Relaxed structures from a DFT study of Ar on Mo's site at the 1/2⟨111⟩ screw dislocation in Mo (Im-3m)

They can include metastable forms and reference structures, such as a clean host or a free molecule. Learned potentials proposed many of the starting structures, and made any amorphous part.

The defect in the dipole's cell (ArMo692), relaxed in PBEsol with the first 510 atoms held:
693
Lattice="26.8772 -24.396 1.3538 26.8772 24.396 -1.3538 0 0 8.1315" pbc="T T T"
Mo 27.551 21.079 -1.038
Mo 14.741 12.197 -0.55
Mo 18.612 9.994 -0.378
Mo 18.611 14.401 -0.379
Mo 18.619 5.584 -0.28
Mo 22.465 7.778 -0.258
Mo 26.304 9.98 -0.275
Mo 22.466 12.197 -0.3
Mo 26.304 14.414 -0.275
Mo 22.464 16.616 -0.258
Mo 30.125 16.645 -0.294
Mo 30.104 3.303 -0.164
Mo 26.291 5.543 -0.197
Mo 26.291 18.851 -0.195
Mo 30.104 21.093 -0.162
Mo 18.591 1.157 -0.052
Mo 9.552 3.385 -0.087
Mo 22.445 3.35 -0.132
Mo 26.25 1.105 -0.048
Mo 26.25 23.29 -0.046
Mo 9.573 7.785 0.066
Mo 33.864 -3.379 0.217
Mo 18.54 -3.298 0.217
Mo 37.721 -1.165 0.218
Mo 14.756 -1.093 0.219
Mo 46.767 -3.369 0.291
Mo 13.46 5.582 0.335
Mo 13.452 9.99 0.295
Mo 42.921 -1.168 0.367
Mo 4.481 -1.073 0.375
Mo 50.574 -1.123 0.409
Mo 46.715 1.072 0.525
Mo 8.275 1.167 0.533
Mo 17.328 7.789 0.514
Mo 17.321 12.197 0.467
Mo 37.745 -9.991 0.606
Mo 37.737 -5.582 0.565
Mo 4.43 3.369 0.609
Mo 21.183 9.991 0.593
Mo 25.027 12.197 0.622
Mo 21.183 14.403 0.593
Mo 28.854 14.42 0.602
Mo 13.476 1.164 0.683
Mo 17.332 3.379 0.684
Mo 28.844 5.531 0.683
Mo 21.181 5.573 0.682
Mo 25.023 7.767 0.661
Mo 25.022 16.627 0.661
Mo 21.18 18.821 0.681
Mo 28.843 18.864 0.685
Mo 41.624 -7.786 0.834
Mo 10.882 -3.336 0.824
Mo 28.804 1.088 0.845
Mo 24.998 3.333 0.777
Mo 8.274 5.585 0.841
Mo 24.997 21.062 0.779
Mo 24.946 -1.106 0.948
Mo 21.143 1.14 0.86
Mo 28.752 -3.35 1.032
Mo 41.644 -3.385 0.987
Mo 32.605 -1.158 0.952
Mo 17.288 -1.068 1.019
Mo 24.905 -18.852 1.096
Mo 45.495 -5.585 1.072
Mo 24.905 -5.544 1.097
Mo 21.092 -3.304 1.065
Mo 12.16 3.405 1.129
Mo 12.16 7.783 1.13
Mo 32.578 -18.811 1.182
Mo 28.732 -16.617 1.158
Mo 24.893 -14.415 1.175
Mo 28.731 -12.198 1.2
Mo 24.893 -9.98 1.175
Mo 21.071 -7.75 1.196
Mo 28.732 -7.779 1.159
Mo 32.578 -5.584 1.18
Mo 49.321 -3.351 1.222
Mo 7.031 -1.067 1.238
Mo 32.585 -14.402 1.279
Mo 32.585 -9.994 1.279
Mo 36.428 -3.385 1.264
Mo 45.468 -1.158 1.301
Mo 16.033 9.992 1.327
Mo 16.033 14.403 1.326
Mo 36.455 -12.198 1.45
Mo 36.449 -7.785 1.418
Mo 13.438 -3.337 1.432
Mo 3.176 1.141 1.397
Mo 49.269 1.088 1.41
Mo 16.046 5.584 1.418
Mo 19.9 7.787 1.502
Mo 23.747 9.985 1.53
Mo 19.897 12.197 1.456
Mo 27.58 12.197 1.513
Mo 23.747 14.409 1.53
Mo 19.899 16.607 1.502
Mo 31.394 18.871 1.538
Mo 40.328 -9.991 1.648
Mo 10.846 1.166 1.581
Mo 6.988 3.379 1.576
Mo 19.891 3.368 1.649
Mo 23.737 5.558 1.61
Mo 27.576 7.757 1.552
Mo 27.576 16.637 1.553
Mo 23.736 18.836 1.611
Mo 40.336 -5.583 1.687
Mo 31.358 1.073 1.729
Mo 16.045 1.166 1.726
Mo 27.551 3.316 1.671
Mo 27.551 21.079 1.672
Mo 27.5 -23.273 1.845
Mo 27.5 -1.123 1.845
Mo 23.697 1.122 1.766
Mo 23.645 -21.079 1.938
Mo 44.204 -7.79 1.866
Mo 23.645 -3.317 1.94
Mo 35.151 -1.167 1.885
Mo 19.838 -1.074 1.882
Mo 10.861 5.582 1.923
Mo 27.46 -18.837 2
Mo 27.46 -5.559 2.001
Mo 31.305 -3.369 1.962
Mo 44.208 -3.379 2.035
Mo 5.78 -3.297 2.04
Mo 40.35 -1.167 2.029
Mo 9.564 -1.092 2.039
Mo 23.621 -16.638 2.058
Mo 31.297 -16.608 2.109
Mo 27.449 -14.409 2.081
Mo 23.616 -12.198 2.098
Mo 27.449 -9.986 2.081
Mo 23.62 -7.758 2.059
Mo 31.297 -7.788 2.109
Mo 19.802 -5.525 2.075
Mo 15.989 -3.308 2.129
Mo 31.3 -12.198 2.155
Mo 35.15 -5.585 2.193
Mo 1.927 -1.089 2.201
Mo 48.02 -1.142 2.214
Mo 14.747 7.785 2.193
Mo 14.741 12.197 2.161
Mo 35.164 -14.403 2.285
Mo 35.163 -9.993 2.284
Mo 51.823 1.105 2.303
Mo 5.729 1.157 2.31
Mo 14.768 3.384 2.347
Mo 18.612 9.994 2.332
Mo 18.611 14.401 2.332
Mo 47.969 3.303 2.419
Mo 18.619 5.584 2.431
Mo 26.304 9.98 2.436
Mo 22.466 12.197 2.411
Mo 26.304 14.414 2.436
Mo 30.125 16.645 2.417
Mo 39.037 -12.198 2.483
Mo 39.036 -7.784 2.481
Mo 39.037 -3.406 2.482
Mo 12.159 -1.109 2.486
Mo 30.104 3.303 2.546
Mo 26.291 5.543 2.514
Mo 22.465 7.778 2.452
Mo 22.464 16.616 2.452
Mo 26.291 18.851 2.515
Mo 30.104 21.093 2.549
Mo 9.552 3.385 2.624
Mo 22.445 3.35 2.579
Mo 26.25 1.105 2.663
Mo 18.591 1.157 2.659
Mo 26.25 23.29 2.665
Mo 26.199 -21.062 2.832
Mo 42.922 -5.586 2.769
Mo 8.331 -3.307 2.838
Mo 26.198 -3.333 2.834
Mo 22.392 -1.089 2.766
Mo 30.053 -1.141 2.751
Mo 9.573 7.785 2.777
Mo 22.353 -18.865 2.926
Mo 30.016 -18.822 2.929
Mo 26.174 -16.628 2.949
Mo 26.174 -7.768 2.95
Mo 30.016 -5.574 2.929
Mo 22.352 -5.531 2.928
Mo 33.864 -3.379 2.928
Mo 18.54 -3.298 2.928
Mo 37.721 -1.165 2.929
Mo 14.756 -1.093 2.93
Mo 30.013 -14.404 3.018
Mo 26.17 -12.198 2.989
Mo 22.342 -9.975 3.01
Mo 30.013 -9.992 3.018
Mo 46.767 -3.369 3.001
Mo 13.46 5.582 3.046
Mo 13.452 9.99 3.005
Mo 33.869 -16.606 3.099
Mo 33.875 -12.198 3.144
Mo 33.869 -7.79 3.097
Mo 42.921 -1.168 3.078
Mo 4.481 -1.073 3.086
Mo 50.574 -1.123 3.12
Mo 46.715 1.072 3.236
Mo 8.275 1.167 3.243
Mo 17.328 7.789 3.224
Mo 17.321 12.197 3.178
Mo 37.745 -14.406 3.317
Mo 37.745 -9.991 3.316
Mo 37.737 -5.582 3.276
Mo 4.43 3.369 3.32
Mo 21.183 9.991 3.303
Mo 25.027 12.197 3.332
Mo 21.183 14.403 3.303
Mo 28.854 14.42 3.313
Mo 13.476 1.164 3.394
Mo 17.332 3.379 3.394
Mo 28.844 5.531 3.393
Mo 21.181 5.573 3.393
Mo 25.023 7.767 3.371
Mo 25.022 16.627 3.372
Mo 21.18 18.821 3.392
Mo 28.844 18.864 3.396
Mo 41.624 -7.786 3.545
Mo 10.882 -3.336 3.535
Mo 24.998 3.333 3.488
Mo 24.997 21.062 3.489
Mo 21.143 1.14 3.571
Mo 28.804 1.088 3.556
Mo 8.274 5.585 3.552
Mo 28.753 -21.045 3.743
Mo 28.752 -3.35 3.743
Mo 41.644 -3.385 3.697
Mo 32.605 -1.158 3.663
Mo 17.288 -1.068 3.73
Mo 24.946 -1.106 3.658
Mo 24.905 -18.852 3.806
Mo 45.495 -5.585 3.782
Mo 24.905 -5.544 3.808
Mo 21.092 -3.304 3.775
Mo 12.16 3.405 3.839
Mo 12.16 7.783 3.84
Mo 32.578 -18.811 3.893
Mo 28.732 -16.617 3.869
Mo 24.893 -14.415 3.885
Mo 28.731 -12.198 3.911
Mo 24.893 -9.98 3.886
Mo 21.071 -7.75 3.906
Mo 28.732 -7.779 3.869
Mo 32.578 -5.584 3.891
Mo 49.321 -3.351 3.932
Mo 7.031 -1.067 3.949
Mo 32.585 -14.402 3.989
Mo 32.585 -9.994 3.989
Mo 36.429 -3.385 3.975
Mo 45.468 -1.158 4.011
Mo 16.033 9.992 4.037
Mo 16.033 14.403 4.036
Mo 36.449 -7.785 4.129
Mo 13.438 -3.337 4.143
Mo 3.176 1.141 4.108
Mo 49.269 1.088 4.12
Mo 16.046 5.584 4.129
Mo 36.455 -12.198 4.161
Mo 19.9 7.787 4.213
Mo 23.747 9.985 4.24
Mo 19.897 12.197 4.166
Mo 27.58 12.197 4.223
Mo 23.747 14.409 4.24
Mo 19.899 16.607 4.212
Mo 31.394 18.871 4.248
Mo 10.846 1.166 4.292
Mo 6.988 3.379 4.286
Mo 23.737 5.558 4.321
Mo 27.576 7.757 4.262
Mo 27.576 16.637 4.264
Mo 23.736 18.836 4.321
Mo 40.328 -9.991 4.359
Mo 40.336 -5.583 4.398
Mo 31.358 1.073 4.439
Mo 16.045 1.166 4.437
Mo 27.551 3.316 4.381
Mo 19.891 3.368 4.359
Mo 27.551 21.079 4.383
Mo 23.697 1.122 4.476
Mo 27.5 -23.273 4.556
Mo 23.645 -21.079 4.649
Mo 44.204 -7.79 4.576
Mo 35.151 -1.167 4.596
Mo 19.838 -1.074 4.593
Mo 27.5 -1.123 4.556
Mo 10.861 5.582 4.634
Mo 27.46 -18.837 4.71
Mo 27.46 -5.559 4.711
Mo 31.305 -3.369 4.673
Mo 44.209 -3.379 4.746
Mo 23.645 -3.317 4.651
Mo 40.351 -1.167 4.739
Mo 9.564 -1.092 4.749
Mo 23.621 -16.638 4.768
Mo 31.297 -16.608 4.82
Mo 27.449 -14.409 4.792
Mo 23.616 -12.198 4.809
Mo 27.449 -9.986 4.792
Mo 23.62 -7.758 4.77
Mo 31.297 -7.788 4.819
Mo 19.802 -5.525 4.785
Mo 5.78 -3.298 4.751
Mo 15.989 -3.308 4.839
Mo 31.3 -12.198 4.865
Mo 35.15 -5.585 4.903
Mo 1.927 -1.089 4.911
Mo 48.02 -1.142 4.924
Mo 14.747 7.785 4.903
Mo 14.741 12.197 4.871
Mo 35.164 -14.403 4.996
Mo 35.163 -9.993 4.995
Mo 51.823 1.105 5.013
Mo 5.729 1.157 5.021
Mo 18.612 9.994 5.043
Mo 18.611 14.401 5.042
Mo 47.969 3.303 5.129
Mo 14.768 3.384 5.058
Mo 18.619 5.584 5.141
Mo 26.304 9.98 5.146
Mo 22.466 12.197 5.121
Mo 26.304 14.414 5.146
Mo 30.125 16.645 5.127
Mo 39.037 -12.198 5.193
Mo 39.036 -7.784 5.192
Mo 39.037 -3.406 5.193
Mo 12.159 -1.109 5.196
Mo 26.291 5.543 5.224
Mo 22.465 7.778 5.163
Mo 22.464 16.616 5.163
Mo 26.291 18.851 5.226
Mo 30.104 3.303 5.257
Mo 9.552 3.385 5.334
Mo 22.445 3.35 5.289
Mo 30.104 21.093 5.259
Mo 26.25 1.105 5.373
Mo 18.591 1.157 5.369
Mo 26.25 23.29 5.375
Mo 26.199 -21.062 5.543
Mo 42.922 -5.586 5.48
Mo 8.331 -3.307 5.549
Mo 26.198 -3.333 5.544
Mo 22.392 -1.089 5.476
Mo 30.053 -1.141 5.462
Mo 9.573 7.785 5.487
Mo 22.353 -18.865 5.636
Mo 30.016 -18.822 5.64
Mo 30.016 -5.574 5.639
Mo 22.352 -5.531 5.639
Mo 33.864 -3.379 5.638
Mo 18.54 -3.298 5.638
Mo 37.721 -1.164 5.639
Mo 14.756 -1.093 5.64
Mo 26.174 -16.628 5.66
Mo 30.013 -14.404 5.729
Mo 26.17 -12.198 5.7
Mo 22.342 -9.975 5.72
Mo 30.013 -9.992 5.729
Mo 26.174 -7.768 5.661
Mo 46.767 -3.369 5.712
Mo 13.452 9.99 5.716
Mo 33.869 -16.606 5.809
Mo 33.869 -7.79 5.808
Mo 42.921 -1.168 5.788
Mo 4.481 -1.073 5.796
Mo 50.574 -1.123 5.83
Mo 13.46 5.582 5.756
Mo 33.875 -12.198 5.854
Mo 46.715 1.072 5.946
Mo 17.328 7.789 5.935
Mo 17.321 12.197 5.888
Mo 37.745 -14.406 6.027
Mo 37.745 -9.991 6.027
Mo 37.737 -5.582 5.986
Mo 8.275 1.167 5.954
Mo 4.43 3.369 6.03
Mo 21.183 9.991 6.014
Mo 25.027 12.197 6.043
Mo 21.183 14.403 6.014
Mo 28.854 14.42 6.024
Mo 13.476 1.164 6.105
Mo 17.332 3.379 6.105
Mo 28.844 5.531 6.104
Mo 21.181 5.573 6.103
Mo 25.023 7.767 6.082
Mo 25.022 16.627 6.083
Mo 21.18 18.821 6.103
Mo 28.844 18.864 6.107
Mo 10.882 -3.336 6.245
Mo 24.998 3.333 6.198
Mo 24.997 21.062 6.2
Mo 41.624 -7.786 6.255
Mo 21.143 1.14 6.281
Mo 28.804 1.088 6.266
Mo 8.274 5.585 6.262
Mo 41.644 -3.385 6.408
Mo 32.605 -1.158 6.374
Mo 17.288 -1.068 6.44
Mo 24.946 -1.106 6.369
Mo 28.753 -21.045 6.454
Mo 24.905 -18.852 6.517
Mo 45.495 -5.585 6.493
Mo 24.905 -5.544 6.518
Mo 28.752 -3.35 6.453
Mo 21.092 -3.304 6.486
Mo 32.578 -18.811 6.603
Mo 28.732 -16.617 6.579
Mo 24.893 -14.415 6.596
Mo 28.731 -12.198 6.621
Mo 24.893 -9.98 6.596
Mo 21.071 -7.75 6.617
Mo 28.732 -7.779 6.58
Mo 32.578 -5.584 6.601
Mo 49.321 -3.351 6.643
Mo 12.16 3.405 6.55
Mo 12.16 7.783 6.551
Mo 32.585 -14.402 6.7
Mo 32.585 -9.994 6.7
Mo 36.428 -3.385 6.685
Mo 45.468 -1.158 6.722
Mo 7.031 -1.067 6.659
Mo 16.033 9.992 6.748
Mo 16.033 14.403 6.747
Mo 36.449 -7.785 6.839
Mo 3.176 1.141 6.819
Mo 49.269 1.088 6.83
Mo 16.046 5.584 6.839
Mo 36.455 -12.198 6.871
Mo 13.438 -3.337 6.854
Mo 19.9 7.787 6.924
Mo 19.897 12.197 6.877
Mo 27.58 12.197 6.934
Mo 19.899 16.607 6.923
Mo 10.846 1.166 7.003
Mo 6.988 3.379 6.997
Mo 23.737 5.558 7.032
Mo 27.576 7.757 6.973
Mo 23.747 9.985 6.951
Mo 23.747 14.409 6.951
Mo 27.576 16.637 6.974
Mo 23.736 18.836 7.032
Mo 31.394 18.871 6.959
Mo 40.328 -9.991 7.069
Mo 40.336 -5.583 7.108
Mo 31.358 1.073 7.149
Mo 16.045 1.166 7.148
Mo 27.551 3.316 7.092
Mo 19.891 3.368 7.07
Mo 23.697 1.122 7.187
Mo 27.5 -23.273 7.266
Mo 44.204 -7.79 7.287
Mo 35.152 -1.167 7.306
Mo 19.838 -1.074 7.304
Mo 27.5 -1.123 7.266
Mo 10.861 5.582 7.345
Mo 23.645 -21.079 7.359
Mo 27.46 -18.837 7.421
Mo 27.46 -5.559 7.421
Mo 31.305 -3.369 7.383
Mo 23.645 -3.317 7.361
Mo 40.351 -1.167 7.449
Mo 23.621 -16.638 7.479
Mo 31.297 -16.608 7.53
Mo 27.449 -14.409 7.502
Mo 23.616 -12.198 7.519
Mo 27.449 -9.986 7.502
Mo 23.62 -7.758 7.48
Mo 31.297 -7.788 7.529
Mo 19.802 -5.525 7.496
Mo 44.209 -3.379 7.457
Mo 5.78 -3.297 7.462
Mo 15.989 -3.308 7.55
Mo 9.564 -1.092 7.46
Mo 31.3 -12.198 7.575
Mo 35.15 -5.585 7.614
Mo 1.927 -1.089 7.622
Mo 48.02 -1.142 7.634
Mo 14.747 7.785 7.614
Mo 35.164 -14.403 7.705
Mo 35.163 -9.993 7.705
Mo 51.823 1.105 7.724
Mo 5.729 1.157 7.732
Mo 47.969 3.303 7.84
Mo 14.768 3.384 7.769
Mo 39.037 -12.198 7.903
Mo 39.036 -7.784 7.902
Mo 39.037 -3.406 7.904
Mo 12.159 -1.109 7.907
Mo 42.922 -5.586 8.191
Mo 22.392 -1.089 8.187
Mo 30.053 -1.141 8.172
Mo 26.199 -21.062 8.253
Mo 22.353 -18.865 8.346
Mo 30.016 -5.574 8.349
Mo 22.352 -5.531 8.349
Mo 8.33 -3.307 8.26
Mo 26.198 -3.333 8.254
Mo 30.016 -18.822 8.35
Mo 26.174 -16.628 8.37
Mo 30.013 -14.404 8.439
Mo 26.17 -12.198 8.41
Mo 22.342 -9.975 8.43
Mo 30.013 -9.992 8.439
Mo 26.174 -7.768 8.371
Mo 33.869 -16.606 8.519
Mo 33.869 -7.79 8.518
Mo 33.875 -12.198 8.564
Mo 37.745 -14.406 8.737
Mo 28.753 -21.045 9.164
Mo 37.744 12.218 -0.596
Mo 33.927 9.976 -0.433
Mo 33.943 14.419 -0.443
Mo 30.124 7.75 -0.294
Mo 30.126 12.198 -0.336
Mo 44.133 5.526 -0.098
Mo 40.316 3.33 0.077
Mo 40.322 7.734 0.173
Mo 36.496 14.404 0.342
Mo 36.497 5.554 0.401
Mo 36.436 9.98 0.399
Mo 14.708 -5.543 0.491
Mo 32.665 7.748 0.542
Mo 32.666 12.199 0.5
Mo 32.67 16.647 0.539
Mo 28.853 9.975 0.603
Mo 10.888 -7.768 0.747
Mo 36.44 1.089 0.681
Mo 32.656 3.296 0.684
Mo 46.68 5.525 0.718
Mo 42.867 3.305 0.773
Mo 42.863 7.751 0.916
Mo 7.065 -5.526 0.996
Mo 39.037 1.108 1.126
Mo 39.037 5.541 1.133
Mo 21.073 -16.647 1.192
Mo 21.071 -12.197 1.235
Mo 39.016 9.986 1.183
Mo 17.24 -14.42 1.33
Mo 17.255 -9.975 1.343
Mo 17.254 -5.528 1.258
Mo 35.199 7.752 1.35
Mo 35.199 12.202 1.316
Mo 35.213 16.643 1.337
Mo 13.448 -12.162 1.543
Mo 13.434 -7.765 1.507
Mo 35.205 3.303 1.484
Mo 31.394 5.524 1.538
Mo 31.396 9.973 1.45
Mo 31.4 14.422 1.451
Mo 41.634 1.088 1.571
Mo 45.419 3.296 1.569
Mo 9.613 -5.542 1.762
Mo 41.583 5.54 1.848
Mo 41.592 9.981 1.88
Mo 37.757 7.761 2.105
Mo 37.756 12.207 2.089
Mo 19.804 -14.422 2.16
Mo 19.797 -9.974 2.162
Mo 37.755 3.337 2.174
Mo 15.988 -12.191 2.304
Mo 15.981 -7.757 2.275
Mo 33.946 5.525 2.35
Mo 33.939 9.976 2.279
Mo 33.947 14.422 2.265
Mo 44.166 1.066 2.373
Mo 30.123 7.748 2.416
Mo 30.125 12.199 2.374
Mo 12.161 -9.973 2.486
Mo 12.16 -5.555 2.483
Mo 33.908 1.066 2.591
Mo 44.128 5.525 2.616
Mo 40.319 3.337 2.791
Mo 40.317 7.761 2.862
Mo 22.341 -14.421 3.006
Mo 18.528 -16.642 3.064
Mo 18.527 -12.203 3.108
Mo 18.527 -7.749 3.072
Mo 36.49 5.541 3.118
Mo 36.482 9.981 3.086
Mo 36.489 14.418 3.058
Mo 14.707 -5.542 3.201
Mo 32.669 12.193 3.214
Mo 14.708 -9.979 3.262
Mo 32.669 7.754 3.256
Mo 28.856 9.975 3.314
Mo 32.669 16.647 3.251
Mo 36.44 1.089 3.393
Mo 32.655 3.296 3.395
Mo 46.68 5.525 3.427
Mo 10.882 -7.771 3.455
Mo 42.869 3.303 3.482
Mo 42.874 7.752 3.617
Mo 7.066 -5.527 3.706
Mo 39.039 1.108 3.833
Mo 39.036 5.542 3.834
Mo 39.058 9.987 3.782
Mo 21.074 -16.647 3.904
Mo 21.071 -12.196 3.947
Mo 17.258 -14.42 4.041
Mo 17.253 -5.528 3.97
Mo 35.208 12.205 4.017
Mo 35.216 16.64 4.047
Mo 17.249 -9.975 4.057
Mo 35.21 7.751 4.05
Mo 13.441 -12.189 4.231
Mo 13.437 -7.771 4.22
Mo 35.206 3.305 4.193
Mo 31.394 5.525 4.247
Mo 31.393 9.973 4.161
Mo 31.4 14.421 4.16
Mo 41.634 1.089 4.283
Mo 45.418 3.296 4.281
Mo 9.613 -5.541 4.474
Mo 41.577 5.554 4.565
Mo 41.638 9.98 4.567
Mo 37.751 7.734 4.793
Mo 37.747 12.235 4.777
Mo 19.801 -14.422 4.87
Mo 19.797 -9.973 4.871
Mo 37.758 3.33 4.887
Mo 15.998 -12.193 5.005
Mo 15.983 -7.754 4.984
Mo 33.959 9.976 4.99
Mo 33.941 14.421 4.979
Mo 44.166 1.065 5.083
Mo 33.941 5.525 5.063
Mo 30.123 7.749 5.128
Mo 30.126 12.198 5.086
Mo 12.158 -9.973 5.188
Mo 12.161 -5.555 5.192
Mo 33.908 1.067 5.303
Mo 44.132 5.527 5.324
Mo 40.313 3.333 5.499
Mo 40.33 7.75 5.545
Mo 22.344 -14.42 5.718
Mo 18.531 -16.648 5.778
Mo 18.531 -12.197 5.821
Mo 18.526 -7.749 5.784
Mo 36.485 5.532 5.83
Mo 36.467 9.981 5.78
Mo 36.484 14.425 5.769
Mo 14.707 -5.543 5.913
Mo 32.673 12.198 5.921
Mo 14.701 -9.992 5.978
Mo 32.672 7.748 5.962
Mo 28.852 9.975 6.024
Mo 32.671 16.647 5.961
Mo 36.439 1.09 6.104
Mo 32.656 3.296 6.106
Mo 46.682 5.524 6.139
Mo 10.885 -7.765 6.169
Mo 42.865 3.31 6.19
Mo 42.857 7.758 6.335
Mo 7.066 -5.528 6.418
Mo 39.038 1.105 6.545
Mo 39.036 5.552 6.549
Ar 39.034 9.99 6.544
Mo 21.073 -16.646 6.614
Mo 21.07 -12.198 6.658
Mo 17.255 -5.526 6.68
Mo 35.217 12.197 6.731
Mo 17.27 -14.42 6.753
Mo 17.254 -9.978 6.765
Mo 35.217 7.758 6.763
Mo 35.219 16.635 6.761
Mo 13.452 -12.178 6.916
Mo 13.431 -7.769 6.928
Mo 35.209 3.31 6.907
Mo 31.401 9.973 6.867
Mo 31.399 14.423 6.871
Mo 41.635 1.09 6.992
Mo 45.418 3.296 6.99
Mo 31.393 5.523 6.958
Mo 9.612 -5.542 7.185
Mo 41.588 5.533 7.268
Mo 41.607 9.981 7.318
Mo 19.796 -14.422 7.585
Mo 19.798 -9.973 7.582
Mo 37.761 3.333 7.597
Mo 37.743 7.749 7.554
Mo 15.98 -12.199 7.722
Mo 15.978 -7.762 7.693
Mo 44.166 1.067 7.793
Mo 33.942 5.527 7.773
Mo 12.159 -9.984 7.903
Mo 12.16 -5.553 7.904
Mo 33.907 1.065 8.012
Mo 22.345 -14.42 8.428
Mo 18.524 -16.648 8.489
Mo 18.524 -12.197 8.532
Mo 18.525 -7.749 8.493
Mo 14.712 -9.972 8.683
